Relaxed point defects in AlZnPS (Pna21)

Each is one defect in a periodic cell, named by the atoms that it adds and removes. Nearby atoms may have rearranged, and its site needn't be the most stable one. Unless it was free, the lattice is the bulk crystal's, which may come from another functional.

Cu in place of one Zn atom (Al16CuP16S16Zn15, charge +1), relaxed in r2SCAN:
64
Lattice="-6.6212 -7.6748 6.314 6.6212 -7.6748 6.314 -6.6212 7.6748 6.314" pbc="T T T"
S 0.573 -2.839 2.401
Al -0.546 -0.944 3.162
P -4.037 -2.734 5.488
P -0.566 -0.963 5.497
S -3.842 1.044 5.549
S 2.695 -6.67 5.558
S -3.918 -6.646 5.563
S -0.667 -4.774 5.563
Al -6.112 -6.754 6.342
Al 0.484 -6.705 6.321
Al 3.825 -4.802 6.334
Zn 0.581 -2.811 6.294
Zn -2.753 -0.98 6.309
Al -6.017 0.94 6.348
Al -2.739 2.933 6.332
Zn -6.028 4.855 6.273
Al -2.902 -4.732 6.355
Cu -6.118 -2.925 6.378
P 0.534 -6.722 8.647
S 0.546 -10.545 8.683
S -2.721 -8.662 8.739
S 3.872 -8.653 8.714
P -6.081 -6.746 8.666
P 3.861 -4.758 8.654
P -2.787 -4.746 8.664
S -6.052 -2.857 8.726
S 0.579 -2.839 8.721
S -2.746 -0.99 8.731
P -6.084 0.936 8.663
P -2.766 2.911 8.653
Al 2.721 -10.526 9.44
Al -0.501 -8.63 9.425
Zn -3.903 -6.635 9.44
Zn 2.714 -6.615 9.416
Zn -7.209 -4.869 9.441
Zn -0.6 -4.859 9.429
Zn -3.907 1.05 9.435
Zn -7.216 2.814 9.435
Al -3.846 -10.568 9.474
Al -3.86 -2.883 9.508
Al -7.146 -0.944 9.49
Al -0.539 -0.944 9.486
P -3.855 -10.591 11.804
P -0.333 -8.716 11.784
P -10.47 -2.886 11.812
P -3.853 -2.917 11.825
P -0.559 -0.95 11.811
P -7.173 -0.924 11.812
S -0.589 -12.507 11.88
S -3.809 -6.747 11.896
S -7.162 -4.851 11.876
S -0.574 -4.882 11.88
Zn -2.624 -8.819 12.621
Al -6.073 -6.768 12.645
Zn -6.035 -2.805 12.569
Zn -9.341 -1.019 12.597
Zn -2.733 -1.033 12.588
Al -2.776 -4.789 12.663
S -2.719 -8.667 15.03
P -6.079 -6.752 14.967
P -2.778 -4.742 15.001
Zn -3.907 -6.628 15.746
Al -3.838 -10.564 15.799
Zn -7.231 -4.904 15.773

Cu in place of one Zn atom (Al16CuP16S16Zn15, atomic moments summing to 0.6 μB), relaxed in r2SCAN:
64
Lattice="-6.6212 -7.6748 6.314 6.6212 -7.6748 6.314 -6.6212 7.6748 6.314" pbc="T T T"
S 0.573 -2.832 2.406
Al -0.546 -0.938 3.174
P -3.977 -2.824 5.499
P -0.558 -0.939 5.501
S -3.904 -6.659 5.565
S 2.711 -6.673 5.56
S -0.626 -4.803 5.567
S -3.862 1.024 5.559
Al -6.108 -6.734 6.332
Al 0.504 -6.712 6.327
Al 3.85 -4.791 6.325
Al -2.857 -4.731 6.332
Zn 0.59 -2.8 6.279
Zn -2.74 -1.024 6.28
Al -6.056 0.929 6.333
Al -2.763 2.92 6.33
Zn -6.031 4.862 6.276
Cu -6.093 -2.88 6.359
S 0.555 -10.526 8.698
S -2.73 -8.668 8.732
S 3.873 -8.667 8.72
P -6.086 -6.746 8.659
P 0.534 -6.733 8.652
P -2.779 -4.756 8.654
P 3.857 -4.766 8.652
S -6.06 -2.845 8.731
S 0.571 -2.832 8.72
S -2.748 -0.998 8.723
P -6.086 0.935 8.658
P -2.767 2.911 8.653
Zn -3.906 -6.635 9.435
Zn 2.712 -6.626 9.429
Zn -7.209 -4.865 9.439
Zn -0.6 -4.866 9.434
Zn -3.908 1.044 9.432
Zn -7.217 2.809 9.438
Al -3.845 -10.571 9.486
Al 2.739 -10.554 9.478
Al -0.519 -8.622 9.474
Al -3.868 -2.894 9.492
Al -7.153 -0.945 9.489
Al -0.546 -0.939 9.488
P -3.853 -10.592 11.811
P -0.421 -8.675 11.806
P -10.473 -2.888 11.81
P -3.856 -2.905 11.815
P -7.166 -0.924 11.814
P -0.548 -0.942 11.814
S -0.576 -12.508 11.88
S -3.843 -6.707 11.884
S -0.581 -4.862 11.884
S -7.183 -4.848 11.882
Zn -2.645 -8.777 12.596
Al -6.071 -6.752 12.643
Zn -6.033 -2.802 12.585
Zn -9.338 -1.021 12.596
Zn -2.725 -1.032 12.592
Al -2.783 -4.777 12.654
S -2.731 -8.675 15.027
P -6.08 -6.749 14.968
P -2.776 -4.753 14.985
Zn -3.905 -6.634 15.747
Al -3.845 -10.571 15.796
Zn -7.223 -4.891 15.772

Cu in place of one Zn atom (Al40CuP40S40Zn39, charge -1), relaxed in r2SCAN:
160
Lattice="0 15.3496 0 6.6212 7.6748 -12.628 -13.2424 7.6748 -6.314" pbc="T T T"
P -6.086 16.287 -16.594
P -2.768 18.265 -16.598
P -6.082 23.947 -16.591
P -2.775 25.925 -16.588
S -2.739 14.351 -16.536
S -6.054 20.18 -16.54
S -2.742 22.015 -16.536
S -6.049 27.86 -16.533
Al -3.847 12.454 -15.764
Al -7.153 14.415 -15.766
Al -0.537 14.406 -15.762
Zn -3.907 16.401 -15.828
Zn -0.601 18.146 -15.816
Zn -7.197 18.186 -15.829
Al -3.88 20.124 -15.774
Al -7.143 22.055 -15.772
Al -0.552 22.078 -15.766
Zn -3.906 24.041 -15.822
Zn -7.211 25.814 -15.815
Zn -0.597 25.82 -15.815
S -0.571 10.513 -13.374
P -3.849 12.441 -13.433
P 2.778 12.443 -13.431
P -7.16 14.417 -13.435
P -0.538 14.424 -13.432
S -3.886 16.351 -13.376
S 2.738 16.356 -13.379
S -7.194 18.183 -13.368
S -0.573 18.188 -13.373
P -3.848 20.117 -13.434
P 2.774 20.118 -13.433
P -7.161 22.095 -13.433
P -0.539 22.098 -13.434
S -3.884 24.025 -13.372
S 2.74 24.029 -13.376
S -7.194 25.861 -13.371
Zn -6.026 12.545 -12.661
Zn 0.607 12.554 -12.665
Zn -9.335 14.314 -12.652
Zn -2.715 14.317 -12.666
Zn 3.958 14.312 -12.693
Zn -6.024 20.221 -12.665
Zn 0.597 20.226 -12.667
Zn -9.334 21.991 -12.661
Zn -2.715 21.985 -12.666
Zn 3.909 21.995 -12.669
Al -2.772 10.567 -12.604
Al 3.89 10.577 -12.614
Al -6.088 16.291 -12.6
Al 0.545 16.296 -12.605
Al -9.392 18.244 -12.6
Al -2.776 18.247 -12.605
Al 3.856 18.242 -12.608
Al -6.088 23.962 -12.6
Al 0.546 23.968 -12.605
Al -9.396 25.923 -12.594
P 0.539 8.606 -10.276
P -9.393 10.586 -10.272
P -2.771 10.577 -10.275
P 3.857 10.579 -10.278
P -6.079 16.272 -10.271
P 0.541 16.281 -10.275
P -9.395 18.254 -10.272
P -2.77 18.252 -10.275
P 3.852 18.255 -10.277
P -6.08 23.952 -10.271
S 3.883 6.676 -10.222
S -6.049 12.511 -10.219
S 0.575 12.512 -10.219
S -9.363 14.344 -10.218
S -2.737 14.345 -10.222
S 3.887 14.351 -10.223
S -6.051 20.184 -10.216
S 0.572 20.186 -10.223
S -9.361 22.024 -10.218
S -2.737 22.021 -10.221
Zn -3.904 8.704 -9.497
Zn 2.719 8.719 -9.503
Zn -7.221 10.472 -9.493
Zn -0.593 10.478 -9.499
Al 2.789 12.458 -9.456
Zn -10.529 16.379 -9.489
Zn -3.903 16.38 -9.497
Zn 2.725 16.378 -9.504
Zn -7.218 18.144 -9.497
Zn -0.594 18.15 -9.496
Zn -10.528 24.069 -9.491
Al -10.48 12.449 -9.397
Al -3.85 12.452 -9.446
Al -7.169 14.404 -9.44
Al -0.533 14.406 -9.447
Al -10.469 20.129 -9.441
Al -3.85 20.126 -9.448
Al 2.776 20.13 -9.449
Al -7.161 22.081 -9.444
Al -0.536 22.083 -9.446
P 2.772 4.77 -7.122
P -0.536 6.743 -7.121
S -10.506 8.682 -7.061
S -3.877 8.672 -7.06
S 2.739 8.675 -7.062
S -7.19 10.511 -7.061
S -0.57 10.512 -7.06
P -10.56 12.446 -7.095
P -3.849 12.442 -7.118
P 2.775 12.442 -7.122
P -7.168 14.418 -7.115
P -0.539 14.422 -7.12
S -10.505 16.351 -7.062
S -3.882 16.352 -7.059
S 2.739 16.353 -7.062
S -7.193 18.185 -7.059
S -0.57 18.19 -7.061
P -10.466 20.121 -7.114
P -3.848 20.117 -7.121
P -7.159 22.095 -7.115
Zn -6.03 12.545 -6.352
Zn -9.365 14.27 -6.371
Zn -12.648 20.218 -6.352
Zn -9.345 22.009 -6.354
Zn 0.6 4.878 -6.328
Zn -2.709 6.635 -6.338
Al -6.085 8.623 -6.29
Al 0.539 8.614 -6.28
Al -12.72 8.651 -6.301
Al -9.422 10.617 -6.308
Al -2.772 10.569 -6.286
Cu -12.668 12.517 -6.277
Zn 0.6 12.551 -6.348
Zn -2.715 14.314 -6.348
Al -12.722 16.245 -6.301
Al -6.088 16.286 -6.287
Al 0.539 16.295 -6.283
Al -9.403 18.234 -6.291
Al -2.77 18.246 -6.283
Zn -6.024 20.221 -6.348
P -6.078 8.602 -3.962
P 0.538 8.602 -3.958
P -2.77 10.58 -3.959
P -6.08 16.275 -3.959
P 0.537 16.285 -3.96
P -2.763 18.254 -3.96
S -6.049 4.834 -3.906
S 0.573 4.84 -3.915
S -2.736 6.672 -3.906
S -6.049 12.511 -3.906
S 0.573 12.514 -3.907
S -2.736 14.348 -3.907
Zn -0.584 2.816 -3.152
Zn -3.9 8.702 -3.185
Zn -0.59 10.474 -3.178
Zn -3.903 16.388 -3.183
Al -3.842 4.779 -3.127
Al -0.53 6.728 -3.086
Al -3.849 12.454 -3.133
Al -0.533 14.412 -3.125
P -0.49 6.674 -0.784
P -0.532 14.42 -0.8
S -0.558 2.86 -0.745
S -0.567 10.51 -0.744
